Relaxed structures: amorphous SiO2/HfO2 with an oxide layer of 75% Be and 25% Zr

Each slab has the added oxide between SiO2 below and HfO2 above. Learned potentials melted, quenched and relaxed it. DFT then relaxed only its middle, for up to 12 steps.

A slab (Be6Hf24O106Si24Zr2), relaxed in r2SCAN:
162
Lattice="10.5 0 0 0 10.5 0 0 0 28" pbc="T T F"
O 6.726 3.791 5.116
O 4.233 2.712 5.186
O 1.91 1.123 5.576
O 9.252 4.657 5.613
Si 5.255 3.833 5.802
O 4.84 5.424 5.78
O 0.233 6.815 5.93
O 0.331 9.541 5.952
Si 3.357 1.663 6.103
Si 7.985 3.82 6.144
O 4.16 0.255 6.33
O 8.543 8.26 6.405
O 8.288 2.269 6.463
Si 10.364 5.351 6.568
Si 10.164 8.204 6.565
Si 1.011 0.326 6.677
O 1.026 4.237 6.711
O 6.202 9.382 6.804
O 4.175 7.852 6.936
Si 4.406 6.244 7.146
Si 4.647 9.438 7.184
O 10.489 1.35 7.383
O 2.946 2.609 7.384
O 5.408 3.419 7.398
O 7.623 4.59 7.535
O 3.037 5.492 7.537
Si 7.622 9.087 7.458
Si 8.918 1.454 7.701
Si 2.288 4.052 7.712
O 8.337 10.475 7.795
O 1.908 10.267 7.902
O 9.9 5.67 8.1
O 10.433 8.205 8.179
Si 6.268 4.406 8.388
O 5.475 5.844 8.355
O 4.267 9.809 8.725
O 7.386 8.302 8.843
Be 4.372 0.738 9.101
O 8.599 2.178 9.099
Si 10.288 6.881 9.106
O 1.92 3.982 9.263
O 5.779 1.28 9.406
Si 1.849 0.577 9.538
O 3.171 1.421 9.705
O 6.753 3.969 9.849
O 1.072 6.346 10.013
O 9.175 7.047 10.239
O 0.644 1.585 10.348
Si 7.983 3.012 10.287
Si 7.859 7.975 10.35
Si 1.823 4.982 10.507
O 1.857 9.849 10.606
Si 5.953 1.192 10.94
O 9.289 3.616 10.985
O 6.766 7.028 11.142
O 3.267 5.405 11.154
O 8.163 9.249 11.242
O 7.291 2.023 11.421
Si 0.14 2.75 11.389
O 1.162 3.996 11.637
O 3.444 8.001 11.568
O 5.88 10.312 11.821
O 4.817 1.938 11.948
Si 2.488 9.252 11.929
Si 3.543 6.55 12.257
Be 7.254 9.678 12.324
O 6.626 4.6 12.36
Si 6.534 6.208 12.49
Be 4.744 0.463 12.748
O 1.252 8.745 12.844
O 10.169 2.198 12.91
O 4.994 6.449 12.976
O 3.427 10.139 13.02
Hf 5.935 3.051 13.205
O 2.392 6.426 13.414
O 7.603 6.507 13.684
O 7.465 9.685 13.84
Si 1.513 7.662 14.011
O 7.591 2.292 14.06
O 5.307 0.903 14.234
Si 9.241 2.571 14.185
O 0.07 7.177 14.524
O 4.72 3.455 14.741
O 9.379 4.095 14.7
Be 4.311 1.988 14.911
Hf 9.065 6.052 14.917
O 2.428 8.38 15.148
Hf 3.905 9.712 15.144
Hf 7.28 0.426 15.192
O 9.322 1.394 15.349
O 5.271 8.283 15.627
O 3.368 1.144 15.713
Be 6.42 7.203 15.875
O 7.984 7.157 16.191
O 5.609 6.104 16.631
O 5.886 0.019 16.732
O 8.348 9.875 16.697
O 5.85 2.668 17.016
Hf 4.695 4.401 17.116
O 10.432 6.294 17.125
O 0.394 9.712 17.142
O 3.452 9.611 17.206
Hf 9.751 0.903 17.303
O 0.218 2.755 17.259
Hf 9.429 8.13 17.398
Zr 4.303 7.618 17.499
Zr 4.32 1.161 17.595
O 3.246 3.043 17.65
O 3.136 5.774 17.551
Be 9.958 4.018 17.89
O 8.475 3.987 18.059
O 8.145 1.159 18.483
Hf 1.4 6.307 18.547
Hf 6.94 9.859 18.521
Hf 1.801 9.636 18.641
Hf 1.629 2.587 18.699
Hf 7.015 2.913 18.676
O 2.746 7.868 18.834
O 8.228 8.406 18.834
O 2.818 0.9 18.93
O 5.501 8.341 18.856
O 5.481 4.335 18.965
O 0.559 4.45 19.038
O 0.36 0.939 19.077
O 0.315 8.02 19.061
O 5.645 1.018 19.152
O 1.521 2.768 20.741
O 6.771 2.771 20.74
O 1.519 6.259 20.742
O 6.77 6.261 20.742
O 1.517 9.76 20.738
O 6.767 9.764 20.736
O 4.243 2.761 20.941
O 9.492 2.763 20.934
O 4.241 6.259 20.941
O 9.491 6.262 20.938
O 4.239 9.757 20.934
O 9.49 9.763 20.929
Hf 0.105 1.012 21.22
Hf 5.353 1.009 21.222
Hf 0.107 4.512 21.224
Hf 5.358 4.511 21.228
Hf 0.104 8.011 21.221
Hf 5.353 8.009 21.224
Hf 2.769 2.759 22.328
Hf 8.019 2.761 22.324
Hf 2.767 6.256 22.329
Hf 8.019 6.261 22.327
Hf 2.766 9.755 22.325
Hf 8.018 9.761 22.32
O 1.471 1.013 22.694
O 3.911 1.004 22.747
O 6.722 1.015 22.694
O 9.163 1.009 22.745
O 1.474 4.511 22.702
O 6.725 4.514 22.703
O 9.166 4.51 22.748
O 1.47 8.008 22.697
O 6.723 8.016 22.695
O 9.163 8.015 22.746
O 3.917 4.507 22.754
O 3.912 8.009 22.752

A slab (Be6Hf24O106Si24Zr2), relaxed in r2SCAN:
162
Lattice="10.5 0 0 0 10.5 0 0 0 29" pbc="T T F"
O 2.177 1.953 5.467
O 4.917 3.121 5.729
O 10.025 1.533 5.886
O 7.594 2.522 5.982
O 1.139 9.95 5.987
O 7.888 10.375 6.114
Si 1.027 1.058 6.246
Si 3.613 2.255 6.24
O 4.228 0.771 6.414
Si 8.544 1.323 6.53
O 7.317 7.693 6.512
Si 6.32 3.353 6.566
O 6.665 4.953 6.574
O 0.892 7.412 6.726
O 9.104 5.886 6.847
O 3.289 8.769 6.865
Si 1.653 8.799 7.035
O 0.946 4.78 7.068
Si 7.343 9.203 7.115
Si 7.544 6.204 7.154
Si 0.102 6.146 7.376
Si 4.272 9.977 7.384
O 3.107 3.1 7.54
O 5.803 9.532 7.506
O 1.308 1.248 7.851
O 6.145 2.661 8.045
Si 2.081 4.221 8.076
O 8.712 1.345 8.175
O 3.034 5.487 8.431
O 8.376 9.32 8.395
O 1.35 9.315 8.576
O 7.179 6.339 8.733
O 3.615 0.023 8.769
Si 2.012 0.276 8.963
O 10.498 6.438 8.956
Si 8.544 0.18 9.299
O 1.524 3.728 9.534
Si 5.772 2.901 9.576
O 4.979 4.278 9.569
Si 4.003 5.529 9.718
O 4.886 6.881 9.861
O 7.116 0.286 10.044
Si 6.476 6.699 10.144
O 8.981 4.895 10.205
O 7.193 3.079 10.301
O 5.019 1.719 10.373
Si 10.058 6.056 10.45
O 9.618 0.213 10.501
O 1.861 0.621 10.542
O 7.083 7.977 10.928
Si 1.814 4.332 11.027
Si 5.987 0.629 11.145
Si 7.788 4.313 11.102
O 3.159 5.253 11.057
O 2.741 8.684 11.136
O 6.692 5.511 11.234
O 9.527 7.344 11.272
O 0.678 5.412 11.4
O 5.188 9.742 11.459
Si 1.982 10.005 11.717
Si 9.68 0.092 12.136
O 1.955 3.195 12.142
Si 8.246 7.931 12.055
Si 4.042 8.865 12.131
O 0.585 9.837 12.435
O 6.585 1.254 12.469
O 8.284 3.882 12.524
O 8.559 9.468 12.627
O 9.645 1.421 13.01
O 4.387 7.599 12.981
O 3.128 10.104 12.989
O 7.973 7.302 13.515
Be 4.315 6.37 13.849
Be 6.514 1.336 13.941
Hf 9.157 3.096 14.029
Hf 2.437 3.424 14.019
O 4.017 2.192 14.099
O 3.288 5.217 14.28
O 0.52 4.077 14.418
Be 8.582 8.614 14.381
O 5.768 0.224 14.755
O 8.748 5.075 14.762
O 7.467 2.177 14.858
O 9.976 8.703 14.944
Zr 3.604 0.528 15.009
O 5.329 6.322 15.05
O 1.815 1.88 15.347
Zr 7.381 6.298 15.436
O 7.411 8.62 15.493
Be 3.815 5.329 15.769
Si 6.339 9.757 15.958
Hf 10.401 5.134 16.088
O 9.453 3.016 16.233
O 2.272 9.94 16.237
Be 4.799 7.394 16.323
O 4.919 8.997 16.262
Hf 0.529 8.935 16.508
O 4.151 3.999 16.632
O 6.938 4.395 16.572
O 0.916 6.828 16.605
O 3.499 6.548 16.717
O 4.13 1.144 16.928
Hf 7.566 2.426 16.883
O 7.138 0.247 17.049
Hf 0.719 2.085 16.994
O 8.813 6.263 16.957
O 10.162 0.281 17.071
Be 4.487 2.588 17.204
O 1.139 4.062 17.223
O 5.967 6.885 17.351
Hf 5.522 4.88 17.876
O 5.743 2.758 18.19
O 9.876 8.61 18.21
Hf 3.177 10.264 18.189
Hf 2.126 6.632 18.297
O 2.03 8.563 18.376
O 1.899 1.435 18.546
O 8.772 1.937 18.462
Hf 8.817 10.331 18.66
Hf 8.991 6.953 18.808
O 4.599 9.139 18.923
O 3.956 5.785 19.112
O 0.25 5.906 19.123
O 7.61 8.564 19.142
O 7.161 5.73 19.163
Hf 5.836 7.76 19.193
O 3.801 3.251 20.017
O 10.244 0.441 20.138
O 0.304 3.151 20.105
O 7.324 0.638 20.223
O 3.754 0.718 20.21
O 7.262 3.224 20.208
Hf 5.55 2.242 20.476
Hf 2.1 2.263 20.469
Hf 9.02 2.269 20.546
O 2.002 6.663 20.878
O 5.504 6.662 20.873
O 9.016 6.659 20.877
Hf 0.274 5.125 21.077
Hf 3.773 5.128 21.075
Hf 7.278 5.126 21.075
O 5.512 9.235 21.543
O 2.022 4.14 21.574
O 5.524 4.142 21.572
O 9.022 4.136 21.582
O 2.007 9.233 21.555
O 9.007 9.229 21.558
Hf 0.252 10.332 22.102
Hf 3.754 10.334 22.092
Hf 7.255 10.334 22.104
O 2.012 1.17 22.257
O 5.511 1.17 22.259
O 9.013 1.166 22.275
Hf 2.009 7.565 22.684
Hf 5.51 7.57 22.679
Hf 9.013 7.562 22.685
O 0.264 6.311 22.822
O 3.763 6.315 22.816
O 7.263 6.317 22.813
O 0.259 8.752 23.404
O 3.765 8.756 23.395
O 7.253 8.755 23.404

A slab (Be6Hf24O106Si24Zr2), relaxed in r2SCAN:
162
Lattice="10.5 0 0 0 10.5 0 0 0 28" pbc="T T F"
O 7.251 0.693 5.283
O 0.292 7.362 5.314
O 4.544 0.043 5.367
O 1.915 9.595 5.438
O 9.718 9.804 5.399
O 3.735 7.748 5.508
O 0.119 4.393 5.731
O 5.562 2.706 5.756
Si 5.759 1.071 5.92
Si 0.486 8.895 5.883
Si 3.477 9.357 5.889
Si 8.717 0.44 6.015
O 9.642 1.796 6.013
O 4.323 5.068 6.013
Si 0.344 5.976 6.21
Si 3.5 6.407 6.47
Si 5.507 4.121 6.628
Si 10.071 3.192 6.725
O 1.92 6.02 6.688
O 6.832 5.11 6.76
O 9.479 6.137 7.14
O 5.866 0.78 7.516
O 8.721 3.647 7.49
O 0.529 8.757 7.517
O 3.595 9.379 7.517
O 8.28 10.356 7.486
Si 8.234 5.179 7.627
O 0.654 3.058 7.942
O 4.152 6.838 7.897
O 6.113 8.684 7.903
O 5.189 3.599 8.136
Si 6.819 10.139 8.169
Si 4.563 8.34 8.321
O 0.574 0.648 8.513
Si 0.458 9.596 8.889
O 8.043 5.773 9.047
Si 1.194 2.135 9.16
O 2.562 1.383 9.729
Si 5.015 4.122 9.698
O 9.67 8.961 9.72
O 6.966 10.177 9.742
O 3.449 4.495 9.788
O 4.405 8.521 9.942
O 1.707 9.326 9.889
O 5.886 5.411 10.276
O 1.187 3.32 10.353
Si 7.453 5.816 10.506
Si 2.014 0.192 10.718
O 5.468 2.911 10.694
Si 2.329 4.35 10.966
O 7.854 7.315 10.997
Si 9.167 8.301 11.123
O 0.533 0.686 11.287
Si 7.044 10.239 11.314
O 8.295 4.752 11.352
O 1.706 5.748 11.463
Si 4.245 8.943 11.497
O 7.245 1.276 11.655
O 3.206 10.22 11.698
O 8.39 9.552 11.928
O 10.368 7.732 12.008
O 5.695 9.582 11.982
Si 6.103 2.343 12.067
O 3.291 3.834 12.231
O 9.619 2.875 12.523
O 3.815 7.798 12.566
Si 0.06 1.533 12.679
Si 8.437 3.961 12.752
O 5.09 1.501 12.992
O 6.92 3.368 13.004
Zr 1.455 7.056 13.007
O 1.557 1.978 13.057
Be 8.62 10.058 13.613
Be 5.524 0.082 13.717
O 9.812 0.565 13.697
Si 3.703 4.538 13.662
O 4.991 5.506 13.72
Be 4.822 7.081 13.907
Hf 3.195 1.596 13.999
O 8.525 4.988 13.984
O 2.382 5.43 14.049
O 1.702 8.883 14.104
O 6.984 10.246 14.211
O 4.08 10.229 14.319
O 6.341 7.362 14.413
O 9.063 8.756 14.374
Be 3.237 8.951 14.486
O 3.951 3.314 14.659
O 0.485 6.774 14.982
O 3.817 7.626 15.114
Zr 6.996 5.556 15.202
Be 1.589 5.463 15.39
Hf 0.189 8.868 15.532
O 1.984 1.847 15.589
Hf 7.314 8.744 15.56
O 0.545 4.333 15.868
O 8.22 6.952 16.106
Be 0.952 2.877 16.212
O 8.32 4.595 16.668
O 5.426 5.36 16.675
Hf 9.906 5.906 16.666
O 8.836 9.703 16.674
O 2.347 5.747 16.763
O 1.544 10.018 16.767
O 4.564 0.6 16.937
Hf 4.072 6.876 16.93
O 5.788 8.407 17.022
Hf 2.78 1.342 17.407
O 0.276 7.788 17.369
O 1.142 2.659 17.747
O 9.07 2.038 17.837
O 3.553 3.09 18.113
O 3.403 8.235 18.215
Hf 8.716 0.235 18.306
O 6.576 2.805 18.331
Hf 1.882 4.41 18.343
Hf 5.021 9.764 18.294
Hf 8.295 3.737 18.47
Hf 5.262 4.207 18.453
Hf 1.502 9.02 18.476
O 10.376 5.177 18.585
O 6.803 0.02 18.913
O 3.562 5.517 18.943
O 3.126 0.098 18.983
O 6.914 5.3 19.008
O 0.039 10.391 19.001
O 1.64 4.125 20.574
O 5.14 4.123 20.572
O 8.637 4.125 20.575
O 1.641 9.375 20.571
O 5.138 9.372 20.573
O 8.637 9.375 20.57
O 1.64 1.402 20.767
O 5.139 1.399 20.767
O 8.638 1.401 20.766
O 5.139 6.647 20.767
O 8.638 6.65 20.766
O 1.638 6.65 20.765
Hf 3.388 0.284 21.058
Hf 6.888 0.284 21.057
Hf 10.389 0.287 21.054
Hf 3.387 5.534 21.055
Hf 6.888 5.534 21.058
Hf 10.388 5.535 21.058
Hf 1.64 2.87 22.158
Hf 5.14 2.869 22.156
Hf 8.639 2.87 22.157
Hf 1.64 8.12 22.154
Hf 5.139 8.118 22.156
Hf 8.639 8.12 22.154
O 3.389 4.161 22.529
O 6.886 4.161 22.53
O 10.389 4.163 22.531
O 3.388 9.411 22.53
O 6.889 9.411 22.529
O 10.388 9.413 22.523
O 3.389 1.72 22.584
O 6.889 1.72 22.583
O 10.389 1.722 22.582
O 3.388 6.97 22.58
O 6.889 6.97 22.583
O 10.389 6.973 22.582

A slab (Be6Hf24O106Si24Zr2), relaxed in r2SCAN:
162
Lattice="10.5 0 0 0 10.5 0 0 0 28" pbc="T T F"
O 6.674 5.241 5.405
O 9.338 4.465 5.545
O 5.724 2.921 5.649
O 8.583 6.984 5.634
O 5.652 0.36 5.778
O 0.932 2.723 5.921
O 3.814 4.537 5.86
O 0.122 8.522 5.876
O 7.84 9.416 5.872
Si 8.158 5.497 6.034
O 5.369 8.294 6.025
O 1.144 0.239 6.119
Si 5.435 4.437 6.103
O 3.397 1.702 6.212
O 3.029 6.829 6.241
Si 9.041 8.372 6.29
Si 5.002 1.686 6.395
Si 6.322 9.556 6.439
Si 0.051 3.935 6.499
Si 1.845 1.586 6.622
O 1.177 5.092 6.721
Si 1.333 9.261 6.723
Si 2.759 5.348 6.822
O 2.973 9.179 6.766
Si 4.019 7.942 6.857
O 5.596 4.886 7.666
O 8.157 5.403 7.662
O 5.412 1.902 7.94
O 9.838 3.473 7.894
O 8.956 8.503 7.912
O 6.14 9.698 8.056
O 1.737 1.59 8.241
O 4.577 7.365 8.293
O 0.969 8.95 8.28
O 3.217 5.222 8.405
Si 8.679 4.283 8.712
Si 4.744 5.787 8.719
Si 9.995 9.21 8.925
O 9.903 0.354 8.974
O 7.448 3.324 9.17
Si 6.127 2.375 9.32
Si 0.714 1.277 9.444
Si 6.471 9.901 9.664
O 6.556 0.969 9.988
O 9.199 5.005 10.028
O 0.434 2.711 10.177
O 5.038 3.015 10.329
O 4.889 5.559 10.285
O 10.121 8.565 10.413
O 7.83 9.357 10.409
O 1.464 0.419 10.615
O 5.355 9.112 10.577
Si 4.308 4.239 11.117
O 2.7 3.887 11.164
Si 9.094 9.277 11.449
Si 1.191 3.373 11.479
Si 9.181 4.838 11.633
O 9.72 0.198 11.954
O 0.269 4.609 12.016
Si 0.821 0.566 12.114
O 8.461 3.454 12.179
Si 5.472 8.885 12.172
O 8.296 5.97 12.268
O 1.124 2.123 12.565
O 4.78 4.558 12.587
O 8.848 8.408 12.809
O 6.353 10.129 12.776
O 6.104 7.576 12.923
O 3.999 8.842 12.857
Be 7.701 7.144 13.017
O 1.437 10.023 13.146
Be 2.803 9.593 13.536
Be 5.745 4.958 13.597
Si 8.035 3.102 13.674
O 7.867 1.517 13.757
Si 7.003 0.229 14.114
O 6.634 3.772 14.223
O 2.886 6.63 14.471
O 7.959 6.881 14.634
Hf 4.422 7.758 14.718
Zr 9.542 8.074 14.827
O 9.082 3.488 14.881
O 5.47 5.735 14.997
O 10.466 6.239 15.003
O 3.228 9.546 14.996
O 8.017 9.763 14.981
O 5.863 0.594 15.194
Be 5.44 4.002 15.441
Be 4.666 1.484 15.529
O 4.267 2.963 15.483
Be 9.964 4.751 15.458
Zr 1.803 6.317 16.069
O 5.888 8.052 16.239
O 0.718 8.451 16.185
O 0.835 4.306 16.305
Hf 7.065 6.299 16.325
O 1.321 1.168 16.64
O 3.783 0.962 16.738
O 9.047 1.17 16.734
Hf 8.033 2.973 16.818
O 6.274 4.21 16.847
O 8.844 4.969 16.771
O 3.345 7.864 16.777
O 8.64 8.129 16.814
Hf 2.341 9.818 16.823
Hf 2.481 2.921 16.887
O 3.226 4.87 16.941
Hf 7.674 10.095 17.032
O 6.663 1.611 17.524
O 0.931 6.475 18.019
Hf 10.478 1.155 18.214
O 6.121 6.394 18.167
Hf 4.858 8.039 18.155
Hf 10.17 8.11 18.225
Hf 4.986 0.941 18.343
Hf 4.74 4.839 18.268
Hf 10.31 4.791 18.282
O 6.119 9.723 18.267
O 0.912 9.822 18.384
O 1.075 2.96 18.47
O 3.918 2.868 18.592
O 8.949 3.024 18.607
O 3.612 9.82 18.656
O 8.896 9.947 18.683
O 3.718 6.442 18.868
O 9.073 6.426 18.858
O 4.869 1.15 20.383
O 10.12 1.158 20.388
O 4.863 4.653 20.378
O 10.114 4.667 20.385
O 4.87 8.148 20.386
O 10.122 8.172 20.395
O 2.339 1.156 20.58
O 7.589 1.157 20.584
O 2.333 4.656 20.571
O 7.586 4.662 20.578
O 2.34 8.159 20.583
O 7.592 8.161 20.59
Hf 3.45 2.907 20.86
Hf 8.699 2.912 20.865
Hf 3.454 6.405 20.861
Hf 8.704 6.411 20.874
Hf 3.455 9.907 20.867
Hf 8.708 9.911 20.879
Hf 0.866 1.16 21.973
Hf 6.115 1.155 21.971
Hf 0.866 4.66 21.968
Hf 6.111 4.655 21.966
Hf 0.872 8.161 21.978
Hf 6.117 8.154 21.975
O 4.814 2.906 22.337
O 10.065 2.919 22.339
O 4.819 6.399 22.34
O 10.073 6.415 22.348
O 4.82 9.903 22.344
O 2.009 2.91 22.39
O 7.256 2.908 22.39
O 2.016 6.406 22.389
O 7.261 6.404 22.399
O 2.015 9.911 22.395
O 7.261 9.908 22.401
O 10.071 9.919 22.359

A slab (Be6Hf24O106Si24Zr2), relaxed in r2SCAN:
162
Lattice="10.5 0 0 0 10.5 0 0 0 28" pbc="T T F"
O 9.456 5.36 5.263
O 6.75 5.894 5.284
O 4.896 7.964 5.258
O 4.37 0.25 5.559
O 1.628 4.806 5.645
O 0.571 7.324 5.559
O 4.18 5.397 5.716
O 2.514 9.02 5.66
Si 5.356 6.507 5.877
O 6.089 2.103 6.025
O 3.513 2.834 6.004
Si 0.357 5.767 5.998
Si 4.083 9.208 5.983
O 0.042 10.028 6.013
Si 8.049 5.33 6.089
Si 1.043 8.726 6.219
Si 3.06 4.377 6.317
Si 4.574 1.642 6.377
O 7.927 3.803 6.598
O 8.487 1.21 6.795
Si 7.349 2.369 7.006
Si 9.803 0.37 7.217
O 8.207 6.273 7.41
O 5.62 6.753 7.46
O 0.142 5.611 7.619
O 4.476 9.098 7.564
O 1.114 8.47 7.811
O 0.369 1.413 7.921
O 2.906 4.525 7.941
O 4.504 1.344 7.981
O 9.441 9.755 8.345
Si 4.758 7.742 8.398
O 6.78 2.412 8.542
Si 9.351 6.058 8.524
O 3.315 7.041 8.564
Si 0.017 8.71 8.969
Si 2.798 5.611 9.171
O 9.548 7.455 9.238
Si 5.487 1.741 9.259
Si 0.166 1.71 9.509
O 5.863 8.043 9.517
O 0.571 3.222 9.713
O 9.208 4.981 9.704
O 1.33 5.645 9.882
O 9.115 1.366 9.961
O 6.351 0.629 10.193
O 1.219 0.87 10.347
Si 0.15 4.609 10.372
O 0.729 8.857 10.401
O 4.842 2.613 10.472
O 3.75 5.448 10.504
O 3.754 -0.001 10.597
O 8.069 9.421 10.604
Si 7.957 0.537 10.735
Si 6.828 8.367 10.743
Si 2.446 0.564 11.335
Be 5.069 10.369 11.37
O 7.331 7.145 11.655
O 2.491 7.479 11.794
O 5.73 9.027 11.79
Si 3.364 6.13 11.94
Si 1.256 8.544 11.91
O 0.048 4.522 11.952
O 2.853 1.968 12.104
Si 4.444 2.354 12.061
O 8.092 1.002 12.293
O 1.883 9.974 12.417
O 5.155 0.932 12.601
O 4.719 6.415 12.806
Be 1.112 4.782 12.913
O 2.592 5.062 12.9
O 0.134 8.047 12.936
O 4.858 3.565 13.01
Hf 6.316 7.636 13.289
Be 9.474 8.384 13.807
Be 5.865 0.37 13.866
Zr 8.476 1.104 14.235
O 6.418 9.459 14.229
O 8.2 7.59 14.361
O 0.644 4.875 14.457
Zr 4.658 4.896 14.496
O 9.125 9.792 14.515
O 8.436 4.959 14.577
O 6.592 1.418 14.77
O 9.653 2.615 15.001
O 6.101 6.416 14.966
Si 9.715 4.254 15.096
O 2.962 6.517 15.059
Be 7.768 9.011 15.095
Be 7.755 6.2 15.198
Si 1.929 5.319 15.418
O 5.649 3.725 15.656
O 2.812 3.967 15.69
O 7.464 8.931 16.619
O 4.378 0.946 16.708
O 8.189 0.992 16.735
Hf 6.213 2.156 16.717
O 10.058 4.348 16.703
O 1.323 6.071 16.747
O 7.827 6.228 16.837
O 4.563 8.647 16.887
O 4.513 6.096 17.049
O 0.982 1.475 17.117
Hf 2.949 7.419 17.067
Hf 2.925 2.298 17.251
Hf 6.217 7.432 17.268
Hf 9.549 2.376 17.406
O 7.652 3.335 17.602
O 4.763 3.108 17.963
O 2.372 9.11 18.007
O 9.837 9.199 18.163
Hf 7.995 10.021 18.273
Hf 4.568 10.156 18.338
O 2.421 3.854 18.442
Hf 8.159 5.086 18.437
Hf 0.75 5.067 18.493
Hf 0.864 10.347 18.469
O 6.225 0.893 18.646
Hf 4.292 4.886 18.577
O 6.26 8.814 18.794
O 2.874 1.026 18.905
O 6.25 5.973 18.91
O 2.723 6.393 18.9
O 9.612 1.069 18.966
O 9.825 3.707 18.963
O 9.739 6.323 18.957
O 0.975 5.121 20.575
O 4.482 5.122 20.577
O 7.976 5.118 20.579
O 0.975 10.371 20.575
O 4.485 10.371 20.576
O 7.976 10.369 20.579
O 0.975 2.394 20.768
O 4.477 2.396 20.77
O 7.974 2.394 20.776
O 0.977 7.645 20.767
O 4.479 7.646 20.771
O 7.978 7.644 20.773
Hf 2.727 1.282 21.059
Hf 6.226 1.278 21.064
Hf 9.725 1.279 21.062
Hf 2.728 6.532 21.059
Hf 6.228 6.529 21.063
Hf 9.726 6.53 21.061
Hf 0.976 3.865 22.157
Hf 4.477 3.865 22.16
Hf 7.976 3.865 22.162
Hf 0.979 9.115 22.158
Hf 4.481 9.115 22.16
Hf 7.979 9.114 22.162
O 2.726 5.158 22.529
O 6.226 5.155 22.536
O 9.725 5.157 22.533
O 2.728 10.408 22.528
O 6.227 10.405 22.538
O 9.727 10.407 22.534
O 2.725 2.717 22.583
O 6.224 2.715 22.59
O 9.727 2.717 22.587
O 2.728 7.968 22.584
O 6.228 7.964 22.589
O 9.73 7.967 22.585

A slab (Be6Hf24O106Si24Zr2), relaxed in r2SCAN:
162
Lattice="10.5 0 0 0 10.5 0 0 0 28" pbc="T T F"
O 3.771 7.743 5.22
O 9.585 5.311 5.323
O 9.465 2.635 5.446
O 9.933 0.17 5.498
O 1.26 6.575 5.497
O 5.697 9.625 5.501
O 1.648 9.165 5.598
O 7.476 1.032 5.861
Si 2.315 7.725 5.916
O 9.752 8.157 5.877
O 6.062 6.858 5.991
Si 5.131 8.196 6.007
Si 10.224 6.617 6.062
Si 9.016 1.282 6.214
O 4.958 1.707 6.197
Si 0.182 9.459 6.214
Si 6.038 0.501 6.324
Si 9.757 3.975 6.252
O 5.662 4.224 6.566
O 0.708 3.971 6.969
Si 4.71 3.021 7.135
O 3.136 3.356 7.163
Si 5.891 5.716 7.165
O 8.655 4.036 7.44
O 2.402 7.455 7.526
O 9.818 6.382 7.633
O 4.741 8.423 7.578
O 9.345 1.273 7.835
O 0.458 9.829 7.79
O 6.136 0.165 7.883
Si 1.774 3.389 8.034
O 4.539 5.926 8.057
O 7.151 5.95 8.154
Si 8.667 5.42 8.274
Si 3.788 7.325 8.333
O 1.317 1.88 8.465
Si 0.189 0.711 8.624
O 5.104 2.772 8.68
O 2.511 3.897 9.42
Si 6.236 0.297 9.485
O 4.638 0.117 9.751
O 9.258 5.249 9.758
Si 3.969 3.211 9.874
O 3.465 7.697 9.868
O 10.219 0.271 10.099
O 6.874 1.671 10.179
O 6.909 9.612 10.375
O 4.784 4.377 10.655
O 0.983 8.548 10.678
O 3.573 2.023 10.953
Si 2.545 8.292 11.069
Si 4.091 0.476 11.204
Si 9.731 4.991 11.278
Si 10.445 9.655 11.259
O 9.152 3.52 11.605
O 0.803 5.193 11.641
O 3.07 9.758 11.581
O 9.124 8.789 11.81
Hf 7.509 2.511 11.859
Si 4.747 4.689 12.234
O 8.906 6.068 12.163
O 2.541 7.161 12.22
O 5.277 0.454 12.312
Zr 6.941 9.815 12.386
O 8.144 0.824 12.529
O 5.401 6.127 12.542
O 0.495 10.494 12.497
Si 1.943 5.718 12.722
O 5.792 3.563 12.844
O 3.217 4.669 12.755
Si 8.915 7.509 12.863
O 7.279 7.764 13.141
Si 5.936 6.977 13.807
O 0.796 2.772 14.104
O 7.879 2.945 14.093
O 9.857 7.632 14.104
Be 6.348 3.178 14.243
O 1.396 5.874 14.207
O 4.929 8.189 14.184
Zr 0.885 0.626 14.266
O 6.893 9.995 14.579
Be 0.132 6.496 14.821
O 1.745 9.524 14.943
O 5.729 2.113 15.145
O 6.302 6.075 15.068
O 9.66 0.951 15.153
Hf 9.685 3.453 15.203
Be 5.621 9.353 15.226
O 2.96 2.049 15.269
Be 1.773 2.99 15.308
O 4.347 10.359 15.281
Hf 7.712 1.082 15.466
O 9.65 5.408 15.514
Si 4.357 1.401 15.74
Hf 3.252 8.559 15.77
O 0.823 3.226 16.509
O 8.362 2.851 16.61
O 5.303 8.602 16.657
O 3.649 6.801 16.833
O 0.563 7.384 16.865
Hf 5.905 6.385 17.073
O 7.831 7.833 17.147
O 7.346 0.432 17.273
O 4.623 1.516 17.348
O 5.076 4.602 17.447
Hf 9.285 6.389 17.375
O 2.723 9.385 17.556
O 7.532 5.307 17.739
Be 2.844 6.18 18.025
Be 6.045 0.948 18.134
O 9.826 9.901 18.257
O 2.562 4.69 18.384
O 9.861 4.758 18.445
Hf 0.835 8.619 18.407
Hf 4.23 3.262 18.535
Hf 0.917 3.418 18.546
Hf 8.107 3.489 18.504
Hf 7.97 9.272 18.495
Hf 4.473 8.787 18.586
O 2.515 2.185 19.013
O 9.669 2.296 19.035
O 6.245 2.367 18.973
O 5.799 7.299 18.957
O 5.919 10.096 18.97
O 2.587 7.36 19.067
O 9.639 7.481 19.069
O 0.849 3.415 20.657
O 4.354 3.414 20.651
O 7.853 3.415 20.654
O 0.854 8.666 20.667
O 4.356 8.667 20.667
O 7.857 8.669 20.669
O 0.853 0.888 20.855
O 4.353 0.887 20.854
O 7.853 0.888 20.862
O 0.855 6.14 20.855
O 4.355 6.14 20.85
O 7.854 6.143 20.856
Hf 2.603 2.004 21.137
Hf 6.103 2.003 21.139
Hf 9.602 2.006 21.143
Hf 2.605 7.257 21.148
Hf 6.104 7.258 21.148
Hf 9.605 7.258 21.149
Hf 0.853 4.668 22.241
Hf 4.353 4.667 22.236
Hf 7.852 4.667 22.239
Hf 0.853 9.922 22.25
Hf 4.353 9.921 22.251
Hf 7.853 9.92 22.254
O 2.604 3.375 22.607
O 6.102 3.373 22.608
O 9.6 3.375 22.614
O 2.603 8.628 22.621
O 6.105 8.625 22.623
O 9.606 8.627 22.625
O 2.603 0.571 22.672
O 6.1 0.569 22.675
O 9.604 0.57 22.676
O 2.605 5.816 22.669
O 6.101 5.814 22.669
O 9.603 5.816 22.669
